Relaxed structures: Fm-3m Ag(111) on Fm-3m Cu(110)

5 cells of Ag(111) on 4 of Cu(110), with [1-21] along [1-10]; the film is strained by +0.9% and −1.1% in the plane and +0.2% along its normal. The learned potential PET-MAD placed the film on the substrate, for up to three pairs of terminations. DFT then relaxed up to 6 Å on each side of the interface, with the rest of the substrate held and the rest of the film rigid, and the same atoms of each slab alone.

The interface (Ag25Cu40), relaxed in r2SCAN+rVV10:
65
Lattice="-5.0479 0 0 -2.5239 -7.1388 0 0 0 35.84" pbc="T T F"
Cu -6.306 -5.356 6.642
Cu -3.782 -5.356 6.642
Cu -3.782 -1.787 6.642
Cu -1.258 -1.787 6.642
Cu -5.044 -3.571 7.777
Cu -2.52 -3.571 7.777
Cu -5.044 -0.002 7.777
Cu -2.52 -0.002 7.777
Cu -6.305 -5.354 9.074
Cu -3.781 -5.354 9.074
Cu -3.781 -1.784 9.074
Cu -1.257 -1.784 9.074
Cu -5.046 -3.57 10.309
Cu -2.523 -3.57 10.309
Cu -5.046 0 10.309
Cu -2.523 0 10.309
Cu -6.31 -5.354 11.547
Cu -3.786 -5.354 11.547
Cu -3.786 -1.785 11.547
Cu -1.262 -1.785 11.547
Cu -5.047 -7.138 12.823
Cu -5.046 -3.569 12.825
Cu -2.522 -3.569 12.825
Cu -5.046 -0.001 12.823
Cu -6.307 -5.351 14.084
Cu -3.783 -5.353 14.082
Cu -3.783 -1.787 14.084
Cu -1.259 -1.785 14.081
Cu -7.567 -7.138 15.329
Cu -5.045 -3.568 15.339
Cu -2.521 -3.569 15.342
Cu -2.521 -0.001 15.331
Cu -6.303 -5.344 16.631
Cu -3.783 -5.348 16.624
Cu -3.781 -1.794 16.634
Cu -1.256 -1.789 16.625
Cu -7.568 -7.137 17.766
Cu -5.038 -7.138 17.77
Cu -5.043 -3.566 17.809
Cu -2.519 -3.573 17.809
Ag -6.309 -5.621 19.571
Ag -3.786 -1.508 19.574
Ag -3.789 -4.343 19.938
Ag -1.264 -2.788 19.936
Ag -3.77 -7.135 19.994
Ag -3.001 -0.009 22.124
Ag -2.934 -5.71 22.231
Ag -5.496 -4.318 22.185
Ag -2.97 -2.836 22.189
Ag -5.458 -1.441 22.23
Ag -7.141 -7.134 24.538
Ag -4.617 -5.706 24.538
Ag -2.093 -4.279 24.538
Ag -4.617 -2.851 24.538
Ag -2.093 -1.423 24.538
Ag -6.292 -5.711 26.891
Ag -3.768 -4.283 26.891
Ag -1.244 -2.855 26.891
Ag -3.768 -1.428 26.891
Ag -1.244 0 26.891
Ag -5.445 -7.135 29.253
Ag -2.921 -5.707 29.253
Ag -5.445 -4.28 29.253
Ag -2.921 -2.852 29.253
Ag -5.445 -1.424 29.253

The strained slab of Fm-3m Ag(111) alone (Ag25), relaxed in r2SCAN+rVV10:
25
Lattice="-5.0479 0 0 -2.5239 -7.1388 0 0 0 23.04" pbc="T T F"
Ag -6.326 -5.717 6.805
Ag -3.805 -4.29 6.808
Ag -1.285 -2.861 6.807
Ag -3.807 -1.433 6.809
Ag -1.28 -0.005 6.806
Ag -2.946 -5.722 9.173
Ag -5.47 -4.291 9.171
Ag -2.946 -2.865 9.171
Ag -5.469 -1.436 9.171
Ag -2.946 -0.009 9.171
Ag -4.603 -5.714 11.519
Ag -2.079 -4.287 11.519
Ag -4.603 -2.859 11.519
Ag -2.079 -1.431 11.519
Ag -4.603 -0.003 11.519
Ag -6.278 -5.719 13.872
Ag -3.754 -4.291 13.872
Ag -1.23 -2.863 13.872
Ag -3.754 -1.435 13.872
Ag -1.23 -0.008 13.872
Ag -2.907 -5.715 16.235
Ag -5.431 -4.288 16.235
Ag -2.907 -2.86 16.235
Ag -5.431 -1.432 16.235
Ag -2.907 -0.004 16.235
